Relaxed structures: Ge/Si0.875Ge0.125 on Si(001)

Each layer is strained to the substrate's lattice, and an alloy is one quasirandom cell.

A superlattice of the two layers (Ge53Si43), relaxed in r2SCAN:
96
Lattice="7.682 0 0 0 7.682 0 0 0 33.8555" pbc="T T T"
Ge 7.681 0.001 0.701
Ge 7.681 3.84 0.699
Ge 3.842 3.868 0.719
Ge 3.842 7.656 0.72
Ge 1.916 3.845 2.168
Ge 5.766 3.845 2.169
Ge 1.916 7.679 2.168
Ge 5.766 7.679 2.169
Ge 1.92 1.921 3.62
Ge 5.762 1.921 3.621
Ge 1.917 5.762 3.626
Ge 5.766 5.762 3.627
Ge 0 1.921 5.078
Ge 3.841 1.921 5.077
Ge 0 5.762 5.084
Ge 3.841 5.762 5.078
Ge 0 0.002 6.536
Ge 3.841 0.001 6.534
Ge 0 3.84 6.537
Ge 3.841 3.841 6.535
Ge 1.921 0.001 7.991
Ge 5.761 0.001 7.991
Ge 1.921 3.841 7.991
Ge 5.761 3.841 7.991
Ge 1.921 1.921 9.447
Ge 5.761 1.921 9.447
Ge 1.921 5.762 9.447
Ge 5.761 5.762 9.447
Ge 0 1.921 10.904
Ge 3.841 1.921 10.903
Ge 0 5.762 10.903
Ge 3.841 5.762 10.904
Ge 0 0 12.36
Ge 3.841 0.001 12.359
Ge 0 3.841 12.361
Ge 3.841 3.841 12.36
Ge 1.921 0.001 13.817
Ge 5.761 0.001 13.816
Ge 1.921 3.84 13.817
Ge 5.761 3.84 13.816
Ge 1.922 1.92 15.276
Ge 5.76 1.92 15.275
Ge 1.923 5.762 15.271
Ge 5.759 5.762 15.27
Ge 3.842 1.92 16.737
Ge 7.681 1.92 16.735
Ge 3.842 5.762 16.734
Ge 7.681 5.762 16.725
Si 3.844 3.842 18.136
Si 7.679 3.847 18.127
Si 3.842 7.681 18.139
Si 7.681 7.676 18.13
Si 1.917 3.847 19.473
Si 5.765 3.845 19.487
Si 1.917 7.675 19.483
Si 5.765 7.677 19.488
Si 1.897 1.926 20.818
Si 5.785 1.92 20.835
Si 1.92 5.756 20.848
Si 5.762 5.761 20.858
Si 0.01 1.924 22.206
Ge 3.832 1.924 22.208
Si 0.004 5.756 22.21
Si 3.837 5.756 22.217
Si 0.005 3.842 23.576
Si 3.836 3.86 23.603
Si 0.029 7.68 23.554
Si 3.812 7.661 23.581
Ge 5.769 0.017 24.933
Si 5.769 3.824 24.935
Si 1.913 3.847 24.957
Si 1.913 7.675 24.956
Si 1.897 1.921 26.303
Si 5.785 1.944 26.323
Si 1.917 5.761 26.33
Ge 5.764 5.735 26.353
Si 0.006 1.925 27.694
Ge 3.837 1.924 27.697
Si 0.029 5.758 27.718
Si 3.811 5.758 27.721
Si 0.004 0.001 29.058
Si 0.01 3.841 29.066
Si 3.831 3.861 29.094
Si 3.837 7.663 29.086
Si 1.912 3.844 30.443
Si 5.77 3.85 30.425
Si 1.912 7.679 30.433
Si 5.77 7.674 30.424
Si 1.893 1.918 31.78
Si 5.789 1.92 31.766
Si 1.914 5.764 31.803
Si 5.768 5.762 31.798
Ge 3.844 1.92 33.144
Si 7.679 1.92 33.15
Si 3.842 5.762 33.147
Si 7.681 5.763 33.157
